Relaxed structures from a DFT study of interstitial H in a stack of amorphous HfO2 between TiN(001) electrodes with 5.2 more O per nm²

They can include metastable forms and reference structures, such as a clean host or a free molecule. Learned potentials proposed many of the starting structures, and made any amorphous part.

A periodic cell (HHf53N65O118Ti65), relaxed in r2SCAN:
302
Lattice="10.79 0 0 0 10.79 0 0.7237 -0.3621 28.615" pbc="T T T"
Ti 3.449 3.948 0.01
N 2.083 10.219 0.015
Ti 4.327 10.68 0.033
N 3.876 1.918 0.127
Ti 10.071 3.134 0.068
N 9.667 5.217 0.076
N 2.99 6.078 0.104
N 7.192 6.887 0.127
Ti 2.481 8.163 0.069
N 8.84 9.373 0.127
N 6.332 0.265 0.201
N 10.454 1.093 0.226
N 7.976 2.73 0.221
N 1.348 3.551 0.191
N 5.531 4.411 0.182
N 0.503 7.722 0.165
N 4.746 8.578 0.158
Ti 6.376 0.277 2.236
N 8.408 0.66 2.217
Ti 10.441 1.041 2.243
N 1.766 1.492 2.18
Ti 3.888 1.916 2.227
N 5.926 2.323 2.207
Ti 7.964 2.723 2.235
N 10.064 3.154 2.197
N 3.437 3.988 2.173
Ti 5.525 4.385 2.229
N 7.593 4.816 2.192
Ti 9.653 5.246 2.246
N 0.936 5.645 2.187
Ti 3.003 6.063 2.221
N 5.099 6.485 2.184
Ti 7.198 6.892 2.237
N 9.237 7.306 2.189
Ti 0.477 7.751 2.221
N 2.588 8.151 2.164
Ti 4.704 8.567 2.205
N 6.769 8.972 2.189
Ti 8.853 9.388 2.224
N 0.096 9.8 2.24
Ti 2.115 10.221 2.208
N 4.252 10.63 2.17
Ti 1.365 3.551 2.252
Ti 1.769 1.49 4.314
N 3.848 1.909 4.336
Ti 10.066 3.147 4.316
N 1.357 3.57 4.347
Ti 3.437 3.976 4.303
N 5.508 4.392 4.331
Ti 7.587 4.807 4.337
N 9.657 5.232 4.331
Ti 0.935 5.645 4.319
N 3.015 6.059 4.313
Ti 5.091 6.476 4.338
N 7.17 6.892 4.317
N 0.521 7.726 4.335
Ti 2.604 8.148 4.312
N 4.675 8.558 4.315
Ti 6.746 8.975 4.335
N 8.823 9.386 4.341
N 2.181 10.217 4.317
Ti 4.255 10.633 4.293
N 6.336 0.252 4.354
Ti 8.409 0.666 4.371
N 10.481 1.08 4.355
Ti 5.926 2.316 4.357
N 7.994 2.735 4.351
Ti 9.242 7.314 4.358
Ti 10.889 9.809 4.381
Ti 1.366 3.559 6.436
Ti 5.51 4.347 6.426
Ti 9.672 5.203 6.434
Ti 2.995 6.026 6.407
N 5.091 6.466 6.441
Ti 7.183 6.898 6.407
Ti 0.524 7.733 6.443
Ti 4.674 8.59 6.414
Ti 2.214 10.244 6.439
N 4.261 10.631 6.442
Ti 6.308 0.255 6.475
N 8.406 0.667 6.506
Ti 10.494 1.107 6.458
N 1.774 1.504 6.484
Ti 3.842 1.903 6.463
N 5.922 2.31 6.498
Ti 8.005 2.717 6.462
N 10.077 3.155 6.467
N 3.435 3.972 6.464
N 7.586 4.808 6.475
N 0.938 5.643 6.469
N 9.244 7.318 6.492
N 2.6 8.141 6.464
N 6.737 8.97 6.496
Ti 8.79 9.411 6.456
N 10.903 9.809 6.505
N 2.999 6.023 8.447
N 10.524 1.103 8.527
N 3.829 1.915 8.506
N 7.987 2.742 8.515
N 5.548 4.357 8.523
N 9.639 5.237 8.479
Ti 5.107 6.424 8.512
N 7.172 6.884 8.458
N 4.646 8.548 8.517
N 2.211 10.232 8.499
N 6.319 0.237 8.582
N 1.379 3.572 8.552
Ti 9.193 7.354 8.643
N 0.541 7.757 8.551
Ti 2.649 8.136 8.615
N 8.789 9.385 8.556
Ti 7.629 4.821 8.677
Ti 0.956 5.627 8.719
Ti 10.937 9.845 8.658
Ti 8.415 0.656 8.82
Ti 1.768 1.526 8.829
Ti 5.937 2.307 8.814
Ti 6.659 8.925 8.784
Ti 10.068 3.153 8.885
Ti 3.417 3.975 8.856
Ti 4.232 -0.095 9.008
O 5.04 6.149 10.357
O 0.678 5.793 10.494
O 2.66 7.97 10.504
O 0.274 9.809 10.53
O 8.634 0.819 10.556
O 5.706 2.426 10.614
O 9.973 3.411 10.596
O 3.691 3.847 10.646
O 7.637 4.907 10.58
O 9.325 7.361 10.567
O 6.381 8.527 10.608
O 4.163 0.204 10.717
O 1.878 1.485 10.712
Hf 5.769 4.432 11.293
Hf 0.648 7.852 11.271
Hf 9.638 5.234 11.586
Hf 4.387 7.613 11.59
Hf 3.772 2.003 11.919
Hf 7.944 8.408 11.924
Hf 1.015 0.202 12.081
O 7.366 10.363 12.399
Hf 8.464 1.3 12.479
O 7.336 2.883 12.578
O 1.604 9.12 12.65
O 5.491 6.084 12.729
O 10.909 6.568 12.702
O 9.733 8.908 12.691
O 8.309 6.468 12.83
O 3.011 6.815 12.892
O 10.467 1.374 12.985
O 2.408 3.441 13.019
O 4.872 3.627 13.015
O 4.545 9.01 12.991
O 2.579 0.838 13.167
O 10.026 4.179 13.187
O 5.001 1.131 13.585
O 7.001 8.271 13.755
Hf 3.405 5.107 13.87
Hf 6.117 10.11 14.028
Hf 0.702 3.293 14.117
Hf 9.76 7.45 14.132
Hf 2.838 8.611 14.25
Hf 6.318 2.752 14.389
Hf 6.639 6.305 14.434
O 7.543 1.044 14.471
O 7.374 4.467 14.736
O 1.659 4.949 14.969
O 0.81 7.798 14.97
Hf 3.345 0.94 15.182
O 4.883 5.273 15.243
O 4.406 9.849 15.273
O 1.896 10.128 15.253
O 9.272 8.881 15.513
O 1.742 2.114 15.594
O 8.569 6.465 15.568
O 3.212 7.113 15.593
O 10.191 3.317 15.821
O 10.125 0.662 15.857
O 4.795 2.395 15.866
O 6.859 9.914 16.018
O 6.202 7.323 16.221
Hf 11.025 9.558 16.28
O 7.425 2.689 16.43
Hf 8.724 4.511 16.368
Hf 8.232 0.702 16.518
Hf 1.392 6.485 16.535
Hf 11.181 1.999 17.142
Hf 4.576 6.396 17.1
Hf 7.923 8.197 17.058
O 3.562 0.424 17.207
O 10.521 5.494 17.207
Hf 5.109 9.823 17.309
O 0.672 8.051 17.532
Hf 5.722 2.748 17.663
O 9.019 9.884 17.741
O 0.811 0.074 17.848
O 5.804 4.754 17.839
O 4.091 8.236 17.847
O 6.459 0.772 17.897
O 2.743 5.775 17.901
O 9.379 1.66 18.138
O 8.455 4.284 18.344
O 8.209 6.658 18.32
O 6.557 8.886 18.518
O 1.756 2.255 18.653
Hf 2.647 0.414 19.032
H 2.69 3.635 19.105
Hf 9.983 5.823 19.127
O 4.507 2.101 19.194
O 4.931 6.426 19.407
Hf 10.093 10.467 19.407
O 4.572 10.269 19.452
O 6.832 2.798 19.636
O 10.707 3.908 19.559
Hf 6.89 5.477 19.596
Hf 8.898 2.83 19.857
O 9.657 8.416 19.884
Hf 6.317 0.64 19.964
O 2.864 4.042 19.996
Hf 2.913 6.185 20.019
O 0.916 6.562 20
O 1.311 9.899 19.984
Hf 5.266 8.354 20.206
O 8.328 0.621 20.337
O 10.58 1.464 20.471
O 8.646 5.043 20.648
O 7.139 7.282 20.59
O 3.06 8.042 20.77
O 2.715 1.308 20.87
Hf 1.205 2.839 20.868
Hf 4.492 2.983 21.024
Hf 0.759 8.328 21.103
O 5.643 4.611 21.337
O 6.431 9.739 21.266
Hf 8.477 8.475 21.61
O 10.177 9.886 21.626
O 5.554 1.434 21.726
O 8.933 2.855 21.965
O 0.57 4.339 22.095
O 2.979 5.859 22.064
O 9.862 7.123 22.109
O 5.201 7.385 22.133
Hf 9.57 0.938 22.369
O 3.907 9.976 22.423
O 2.966 3.051 22.452
Hf 9.416 5.004 22.68
Hf 2.757 0.781 22.878
O 0.749 1.491 22.863
O 1.415 8.348 23.028
O 8.124 10.305 22.958
Hf 3.494 7.872 23.081
Hf 5.859 -0.162 23.155
Hf 5.847 5.599 23.168
O 7.71 5.987 23.202
Hf 2.01 4.769 23.489
O 4.253 1.211 24.167
O 10.879 5.759 24.21
O 6.435 3.772 24.273
O 6.862 1.124 24.404
O 9.312 3.876 24.421
O 3.958 4.507 24.377
O 1.843 -0.015 24.546
O 9.499 1.16 24.511
O 6.558 9.205 24.461
O 2.426 6.605 24.588
O 4.959 6.815 24.566
O 9.644 8.826 24.583
O 3.997 9.087 24.694
O 1.25 3.365 24.833
Hf 11.213 7.725 24.792
Hf 4.894 2.844 25.139
Hf 8.309 10.167 25.148
Hf 11.426 1.503 25.238
Hf 7.948 2.622 25.27
Hf 10.491 4.638 25.979
Hf 5.571 8.279 25.972
Hf 3.676 5.784 26.08
Hf 2.935 9.937 26.124
O 1.224 8.837 26.362
O 6.255 2.524 26.585
O 10.167 6.688 26.573
O 10.233 -0.218 26.748
O 8.103 0.976 26.723
O 2.254 1.059 26.733
O 8.486 4.226 26.731
O 1.689 5.261 26.748
O 7.5 8.82 26.726
O 10.64 2.683 26.792
O 4.035 3.798 26.761
O 5.681 6.257 26.791
O 3.579 7.801 26.813
O 4.927 10.154 26.786
Ti 11.346 9.559 28.071
Ti 9.126 0.39 28.228
Ti 6.714 1.918 28.276
Ti 9.996 6.891 28.391
Ti 8.281 4.44 28.529
Ti 2.445 1.159 28.598
Ti 1.67 5.245 28.6
Ti 5.877 6.124 28.597
Ti 7.523 8.623 28.566

A periodic cell (HHf53N65O118Ti65), relaxed in r2SCAN:
302
Lattice="10.79 0 0 0 10.79 0 0.7237 -0.3621 28.615" pbc="T T T"
Ti 3.452 3.942 0.004
N 2.087 10.215 0.023
Ti 4.33 10.674 0.036
N 3.881 1.913 0.129
Ti 10.072 3.126 0.064
N 9.666 5.21 0.08
N 2.991 6.073 0.105
N 7.194 6.881 0.126
Ti 2.479 8.16 0.071
N 8.842 9.37 0.122
N 6.336 0.262 0.199
N 10.455 1.088 0.229
N 7.974 2.723 0.22
N 1.349 3.544 0.196
N 5.533 4.402 0.179
N 0.504 7.715 0.166
N 4.751 8.574 0.163
Ti 6.378 0.274 2.237
N 8.409 0.656 2.221
Ti 10.442 1.037 2.245
N 1.768 1.487 2.185
Ti 3.891 1.912 2.23
N 5.927 2.318 2.214
Ti 7.964 2.718 2.235
N 10.064 3.149 2.199
N 3.438 3.983 2.176
Ti 5.527 4.379 2.23
N 7.593 4.81 2.194
Ti 9.653 5.239 2.247
N 0.937 5.64 2.19
Ti 3.005 6.057 2.223
N 5.101 6.48 2.186
Ti 7.2 6.888 2.236
N 9.238 7.301 2.189
Ti 0.477 7.746 2.222
N 2.59 8.147 2.166
Ti 4.707 8.563 2.206
N 6.771 8.968 2.19
Ti 8.854 9.384 2.223
N 0.097 9.796 2.242
Ti 2.117 10.217 2.21
N 4.254 10.626 2.173
Ti 1.367 3.545 2.255
Ti 1.771 1.487 4.319
N 3.849 1.906 4.339
Ti 10.067 3.143 4.318
Ti 3.438 3.973 4.307
N 5.509 4.389 4.334
Ti 7.588 4.803 4.34
N 9.657 5.228 4.332
Ti 0.935 5.641 4.32
N 3.015 6.055 4.315
Ti 5.091 6.472 4.34
N 7.171 6.889 4.317
N 0.522 7.722 4.336
Ti 2.604 8.144 4.315
N 4.676 8.554 4.316
Ti 6.747 8.971 4.338
N 8.824 9.383 4.341
N 2.182 10.213 4.319
Ti 4.256 10.63 4.295
N 6.337 0.249 4.355
Ti 8.41 0.663 4.373
N 10.482 1.077 4.357
Ti 5.927 2.313 4.361
N 7.994 2.731 4.353
N 1.358 3.566 4.35
Ti 9.242 7.31 4.359
Ti 10.89 9.805 4.382
Ti 1.366 3.557 6.439
Ti 5.51 4.344 6.429
Ti 9.674 5.2 6.436
Ti 2.993 6.023 6.41
N 5.091 6.463 6.443
Ti 7.183 6.895 6.408
Ti 0.523 7.73 6.445
Ti 4.673 8.588 6.415
Ti 2.213 10.242 6.441
N 4.261 10.628 6.445
Ti 6.308 0.253 6.475
N 8.407 0.664 6.508
Ti 10.496 1.105 6.461
N 1.775 1.502 6.488
Ti 3.843 1.901 6.466
N 5.922 2.309 6.503
Ti 8.006 2.715 6.464
N 10.078 3.152 6.47
N 3.436 3.97 6.47
N 7.586 4.805 6.478
N 0.938 5.641 6.472
N 9.244 7.315 6.493
N 2.599 8.138 6.467
N 6.737 8.968 6.498
Ti 8.792 9.408 6.457
N 10.903 9.806 6.507
N 2.996 6.021 8.45
N 10.527 1.102 8.528
N 3.831 1.913 8.51
N 7.988 2.74 8.518
N 5.548 4.358 8.536
N 9.64 5.235 8.481
Ti 5.105 6.425 8.509
N 7.171 6.883 8.459
N 4.642 8.547 8.515
N 2.211 10.23 8.501
N 6.32 0.235 8.583
N 1.379 3.571 8.557
Ti 9.193 7.354 8.642
N 0.539 7.756 8.555
Ti 2.646 8.134 8.613
N 8.789 9.382 8.555
Ti 7.632 4.82 8.673
Ti 0.953 5.625 8.727
Ti 10.938 9.845 8.661
Ti 8.415 0.652 8.812
Ti 1.772 1.524 8.827
Ti 5.939 2.304 8.816
Ti 6.656 8.923 8.778
Ti 10.069 3.151 8.893
Ti 3.414 3.975 8.855
Ti 4.234 -0.1 9.004
O 5.023 6.164 10.359
O 8.646 0.803 10.546
O 0.673 5.794 10.503
O 2.653 7.97 10.509
O 0.276 9.815 10.533
O 5.71 2.429 10.621
O 9.975 3.414 10.604
O 7.634 4.91 10.58
O 9.319 7.361 10.567
O 6.362 8.52 10.605
O 4.172 0.192 10.716
O 1.898 1.486 10.714
O 3.688 3.853 10.651
Hf 5.76 4.449 11.265
Hf 0.639 7.858 11.273
Hf 9.632 5.234 11.598
Hf 4.375 7.629 11.595
Hf 3.792 1.99 11.911
Hf 7.928 8.398 11.912
Hf 1.037 0.209 12.083
O 7.345 10.349 12.376
Hf 8.491 1.257 12.472
O 7.394 2.857 12.58
O 5.465 6.079 12.73
O 10.892 6.582 12.708
O 9.708 8.92 12.691
O 1.59 9.121 12.654
O 8.293 6.467 12.828
O 3.01 6.835 12.923
O 10.484 1.368 12.986
O 2.423 3.411 13.026
O 4.902 3.624 13.002
O 4.541 9.019 13.004
O 2.608 0.818 13.175
O 10.036 4.194 13.209
O 5.022 1.139 13.575
Hf 3.436 5.088 13.815
O 6.997 8.272 13.756
Hf 6.118 10.111 14.026
Hf 0.72 3.322 14.141
Hf 9.732 7.467 14.128
Hf 6.355 2.721 14.347
Hf 2.833 8.643 14.26
O 7.562 1 14.454
Hf 6.598 6.328 14.453
O 7.317 4.488 14.748
O 1.701 4.98 14.952
O 0.784 7.815 14.969
Hf 3.348 0.965 15.202
O 4.817 5.362 15.249
O 4.41 9.888 15.284
O 1.886 10.152 15.261
O 9.249 8.905 15.515
O 1.744 2.131 15.615
O 8.53 6.489 15.566
O 3.189 7.258 15.697
O 10.216 3.346 15.84
O 10.138 0.678 15.855
O 4.843 2.399 15.873
O 6.854 9.924 16.028
O 6.169 7.382 16.238
Hf 11.016 9.56 16.276
O 7.495 2.675 16.356
Hf 8.724 4.534 16.352
Hf 8.251 0.682 16.502
Hf 1.392 6.509 16.525
Hf 4.553 6.448 17.137
Hf 7.904 8.22 17.059
O 3.517 0.415 17.229
Hf 11.174 2.008 17.163
O 10.49 5.531 17.184
Hf 5.109 9.871 17.318
O 0.659 8.062 17.538
Hf 5.864 2.842 17.608
O 9.016 9.884 17.745
O 5.876 4.845 17.774
O 0.772 0.06 17.864
O 6.411 0.805 17.885
O 2.73 5.809 17.902
O 4.136 8.282 17.98
O 9.351 1.66 18.125
O 8.405 4.264 18.323
O 8.202 6.673 18.314
O 1.808 2.2 18.63
O 6.574 8.978 18.562
H 3.361 2.616 18.673
O 4.316 2.478 18.962
Hf 2.584 0.287 19.054
Hf 9.977 5.841 19.106
O 4.919 6.402 19.425
Hf 10.09 10.43 19.421
O 10.693 3.882 19.461
O 4.554 10.345 19.469
O 6.762 2.715 19.606
Hf 6.892 5.53 19.592
Hf 8.891 2.822 19.845
O 9.643 8.377 19.893
Hf 6.392 0.554 19.956
Hf 2.895 6.091 20.031
O 0.898 6.52 20.01
O 1.284 9.831 19.988
O 2.866 4.106 20.209
Hf 5.2 8.353 20.203
O 8.363 0.592 20.343
O 10.602 1.463 20.443
O 8.66 5.032 20.622
O 7.122 7.287 20.579
Hf 1.259 2.902 20.731
O 2.73 1.32 20.815
O 3.041 8.011 20.785
Hf 4.461 3.047 21.013
Hf 0.752 8.267 21.138
O 5.668 4.61 21.347
O 6.434 9.7 21.273
O 5.509 1.392 21.618
Hf 8.468 8.461 21.628
O 10.176 9.861 21.621
O 8.924 2.839 21.939
O 0.579 4.304 22.07
O 9.874 7.106 22.114
O 5.201 7.387 22.131
O 2.963 5.917 22.15
Hf 9.609 0.935 22.363
O 3.9 9.97 22.408
O 3.05 2.986 22.536
Hf 9.433 4.988 22.669
Hf 2.77 0.8 22.857
O 0.757 1.445 22.894
O 8.141 10.298 22.946
Hf 5.845 -0.155 23.139
Hf 3.483 7.86 23.083
O 1.403 8.348 23.055
Hf 5.859 5.614 23.168
O 7.725 5.997 23.177
Hf 2.008 4.755 23.494
O 4.293 1.169 24.163
O 10.887 5.737 24.198
O 6.423 3.78 24.264
O 6.876 1.135 24.361
O 9.301 3.872 24.407
O 3.942 4.517 24.401
O 9.497 1.156 24.508
O 6.553 9.217 24.451
O 1.884 -0.009 24.551
O 2.411 6.604 24.63
O 4.962 6.811 24.57
O 9.641 8.812 24.587
O 4.002 9.08 24.697
O 1.233 3.349 24.841
Hf 11.214 7.707 24.811
Hf 4.879 2.841 25.117
Hf 8.311 10.163 25.127
Hf 0.639 1.476 25.232
Hf 7.938 2.615 25.254
Hf 10.494 4.615 25.973
Hf 5.572 8.278 25.964
Hf 3.671 5.78 26.091
Hf 2.944 9.933 26.122
O 1.225 8.84 26.366
O 6.242 2.511 26.563
O 10.173 6.67 26.569
O 10.24 -0.211 26.742
O 8.094 0.973 26.715
O 2.26 1.055 26.742
O 8.487 4.215 26.727
O 7.501 8.815 26.719
O 10.639 2.669 26.796
O 4.034 3.783 26.764
O 1.685 5.239 26.757
O 5.684 6.255 26.794
O 3.585 7.803 26.821
O 4.934 10.151 26.79
Ti 11.348 9.559 28.07
Ti 9.126 0.39 28.218
Ti 6.713 1.909 28.253
Ti 9.998 6.882 28.39
Ti 8.282 4.431 28.524
Ti 2.449 1.154 28.598
Ti 1.669 5.236 28.604
Ti 5.88 6.121 28.596
Ti 7.527 8.62 28.557

A periodic cell (HHf53N65O118Ti65), relaxed in HSE06:
302
Lattice="10.79 0 0 0 10.79 0 0.7237 -0.3621 28.615" pbc="T T T"
Ti 1.746 1.56 0.03
Ti 0.921 5.604 0.019
Ti 5.173 6.512 0.03
Ti 4.35 10.675 0.047
Ti 10.09 3.142 0.118
Ti 3.387 3.995 0.073
N 9.655 5.231 0.123
N 2.968 6.098 0.149
N 7.191 6.908 0.144
Ti 2.435 8.157 0.088
N 8.84 9.412 0.128
N 2.071 10.22 0.062
N 6.323 0.307 0.204
N 3.84 1.933 0.184
N 7.955 2.737 0.227
N 1.334 3.566 0.229
N 5.516 4.447 0.229
N 0.513 7.707 0.206
N 4.755 8.612 0.196
N 10.447 1.136 0.28
N 8.402 0.681 2.238
N 1.759 1.504 2.208
N 5.91 2.346 2.18
N 10.057 3.178 2.221
N 3.421 4.009 2.2
N 7.585 4.838 2.203
N 0.928 5.659 2.208
N 5.09 6.514 2.205
N 9.225 7.324 2.192
Ti 0.463 7.767 2.249
N 2.578 8.178 2.17
Ti 4.695 8.623 2.229
N 6.766 8.994 2.202
Ti 8.866 9.398 2.236
N 0.08 9.823 2.242
Ti 2.074 10.209 2.226
N 4.248 10.649 2.178
Ti 6.398 0.331 2.251
Ti 10.399 1.05 2.267
Ti 3.911 1.908 2.269
Ti 7.92 2.755 2.254
Ti 1.379 3.578 2.305
Ti 5.501 4.383 2.267
Ti 9.662 5.283 2.276
Ti 2.964 6.116 2.26
Ti 7.208 6.893 2.268
N 6.325 0.269 4.346
Ti 1.735 1.539 4.325
N 3.833 1.933 4.342
Ti 5.917 2.341 4.342
N 7.992 2.753 4.348
Ti 10.079 3.13 4.329
Ti 3.402 4.01 4.311
N 5.506 4.422 4.341
Ti 7.597 4.859 4.338
N 9.641 5.251 4.338
Ti 0.903 5.624 4.321
N 3.008 6.076 4.322
Ti 5.122 6.527 4.337
N 7.166 6.918 4.314
N 0.51 7.746 4.343
Ti 2.632 8.154 4.318
N 4.665 8.577 4.315
Ti 6.71 8.972 4.34
N 8.811 9.413 4.337
N 2.178 10.236 4.313
Ti 4.237 10.632 4.298
Ti 8.421 0.667 4.371
N 10.472 1.098 4.355
N 1.343 3.594 4.361
Ti 9.19 7.361 4.364
Ti 10.893 9.871 4.384
Ti 10.456 1.114 6.438
Ti 3.874 1.899 6.437
Ti 7.958 2.748 6.443
Ti 1.388 3.585 6.412
Ti 5.484 4.323 6.403
Ti 9.688 5.243 6.421
Ti 2.959 6.074 6.389
N 5.086 6.488 6.43
Ti 7.187 6.893 6.372
Ti 0.524 7.756 6.438
Ti 4.643 8.649 6.385
Ti 8.814 9.421 6.436
Ti 2.177 10.248 6.417
N 4.255 10.649 6.438
Ti 6.323 0.314 6.457
N 8.399 0.687 6.497
N 1.765 1.523 6.478
N 5.914 2.327 6.497
N 10.071 3.176 6.455
N 3.427 3.992 6.466
N 7.579 4.828 6.465
N 0.933 5.661 6.467
N 9.232 7.34 6.488
N 2.597 8.167 6.462
N 6.731 8.989 6.477
N 10.893 9.835 6.504
N 9.631 5.264 8.443
N 2.982 6.054 8.415
N 7.169 6.9 8.436
N 6.315 0.27 8.541
N 10.507 1.114 8.506
N 3.835 1.936 8.475
N 7.972 2.76 8.477
N 1.375 3.602 8.526
N 5.548 4.374 8.494
Ti 5.127 6.459 8.475
N 0.535 7.784 8.515
N 4.632 8.571 8.489
N 8.785 9.405 8.521
N 2.199 10.248 8.473
Ti 7.625 4.856 8.642
Ti 9.156 7.39 8.613
Ti 2.668 8.135 8.591
Ti 10.963 9.891 8.636
Ti 0.945 5.624 8.69
Ti 6.642 8.925 8.746
Ti 8.413 0.658 8.797
Ti 1.764 1.565 8.791
Ti 5.936 2.33 8.791
Ti 10.069 3.159 8.825
Ti 3.408 3.989 8.805
Ti 4.217 -0.067 8.957
O 5.024 6.18 10.315
O 0.669 5.817 10.447
O 8.599 0.816 10.52
O 9.979 3.436 10.519
O 7.619 4.912 10.537
O 9.309 7.37 10.525
O 2.649 7.987 10.469
O 0.268 9.823 10.501
O 5.715 2.451 10.574
O 3.692 3.862 10.592
O 6.38 8.536 10.562
O 4.167 0.222 10.652
O 1.892 1.504 10.672
Hf 5.737 4.463 11.229
Hf 0.63 7.865 11.231
Hf 9.637 5.236 11.534
Hf 4.365 7.623 11.565
Hf 3.778 2.018 11.878
Hf 7.924 8.379 11.898
Hf 1.045 0.212 12.038
O 7.351 10.325 12.381
Hf 8.47 1.236 12.466
O 7.368 2.813 12.589
O 1.591 9.123 12.624
O 5.463 6.074 12.701
O 10.898 6.573 12.656
O 9.703 8.886 12.67
O 8.304 6.45 12.801
O 10.476 1.349 12.937
O 3.004 6.82 12.864
O 2.432 3.463 12.969
O 4.893 3.614 12.966
O 4.525 9.008 12.969
O 2.592 0.857 13.135
O 10.058 4.174 13.116
O 5.002 1.114 13.578
O 6.98 8.239 13.73
Hf 3.43 5.113 13.838
Hf 6.109 10.081 14.012
Hf 0.729 3.308 14.053
Hf 9.759 7.432 14.102
Hf 2.822 8.59 14.229
Hf 6.324 2.715 14.36
Hf 6.642 6.274 14.414
O 7.533 0.986 14.47
O 7.369 4.437 14.726
O 1.674 4.936 14.934
O 0.812 7.778 14.956
Hf 3.358 0.916 15.166
O 4.891 5.251 15.222
O 1.894 10.111 15.236
O 4.406 9.829 15.255
O 1.743 2.103 15.528
O 8.577 6.428 15.537
O 9.283 8.836 15.516
O 3.215 7.077 15.559
O 10.183 3.296 15.749
O 10.115 0.615 15.82
O 4.804 2.359 15.863
O 6.857 9.866 16.011
O 6.221 7.272 16.208
Hf 8.726 4.489 16.349
Hf 11.034 9.513 16.278
O 7.431 2.654 16.409
Hf 8.201 0.656 16.514
Hf 1.408 6.451 16.518
Hf 11.126 1.935 17.004
Hf 4.578 6.368 17.093
Hf 7.922 8.162 17.061
O 3.558 0.379 17.201
O 10.536 5.455 17.191
Hf 5.112 9.783 17.295
O 0.693 8.017 17.514
Hf 5.744 2.729 17.658
O 9.038 9.86 17.729
O 0.828 0.081 17.848
O 5.82 4.734 17.84
O 4.092 8.201 17.801
O 6.462 0.736 17.88
O 2.751 5.747 17.888
O 9.383 1.648 18.089
O 8.49 4.255 18.33
O 8.223 6.622 18.317
O 1.824 2.26 18.506
O 6.55 8.843 18.502
H 2.381 3.049 18.591
Hf 2.7 0.341 19.053
Hf 10.001 5.778 19.119
O 4.518 2.06 19.171
O 4.923 6.393 19.415
O 4.565 10.22 19.444
Hf 10.129 10.449 19.396
O 6.862 2.76 19.596
O 10.734 3.886 19.583
Hf 6.899 5.454 19.6
Hf 8.929 2.798 19.834
O 9.691 8.397 19.868
Hf 6.323 0.632 19.955
O 0.929 6.515 20.017
O 1.351 9.847 19.96
O 2.828 4.017 20.136
Hf 2.915 6.046 20.05
Hf 5.257 8.302 20.24
O 8.351 0.608 20.319
O 10.627 1.449 20.411
O 8.657 5.018 20.638
O 7.135 7.26 20.581
O 2.712 1.314 20.848
O 3.063 7.965 20.807
Hf 1.212 2.872 20.942
Hf 4.413 2.989 20.995
Hf 0.79 8.285 21.105
O 6.436 9.728 21.242
O 5.632 4.571 21.345
Hf 8.492 8.474 21.559
O 10.209 9.872 21.595
O 5.536 1.417 21.69
O 9 2.836 21.94
O 9.833 7.111 22.108
O 0.585 4.346 22.159
O 3.017 5.849 22.168
O 5.221 7.366 22.166
Hf 9.613 0.918 22.351
O 2.971 2.986 22.533
O 3.923 9.971 22.456
Hf 9.409 4.983 22.698
O 0.775 1.48 22.806
Hf 2.769 0.795 22.9
O 8.147 10.264 22.935
O 1.412 8.311 23.049
Hf 5.863 -0.136 23.122
Hf 3.49 7.834 23.104
Hf 5.816 5.55 23.186
O 7.681 5.897 23.202
Hf 2.023 4.744 23.558
O 4.296 1.193 24.187
O 10.862 5.753 24.25
O 6.903 1.125 24.385
O 6.428 3.743 24.374
O 9.297 3.852 24.45
O 9.545 1.124 24.479
O 3.954 4.456 24.458
O 6.508 9.233 24.466
O 1.863 0.027 24.585
O 2.422 6.573 24.649
O 4.959 6.78 24.602
O 9.666 8.81 24.638
O 3.938 9.036 24.742
Hf 11.233 7.711 24.841
O 1.211 3.345 24.883
Hf 8.287 10.135 25.093
Hf 4.917 2.799 25.228
Hf 11.412 1.473 25.326
Hf 7.965 2.58 25.316
Hf 10.483 4.625 26.002
Hf 5.547 8.274 25.981
Hf 3.684 5.765 26.134
Hf 2.925 9.935 26.165
O 1.235 8.829 26.411
O 8.226 0.857 26.623
O 10.176 6.679 26.623
O 6.298 2.418 26.692
O 7.476 8.801 26.738
O 10.396 -0.145 26.799
O 2.287 1.07 26.797
O 4.072 3.791 26.834
O 8.489 4.234 26.771
O 1.688 5.237 26.8
O 4.909 10.146 26.822
O 10.628 2.686 26.852
O 5.67 6.273 26.853
O 3.58 7.789 26.87
Ti 11.325 9.633 28.096
Ti 9.074 0.46 28.195
Ti 9.979 6.901 28.415
Ti 6.577 2.036 28.481
Ti 8.294 4.462 28.549
Ti 7.524 8.632 28.564
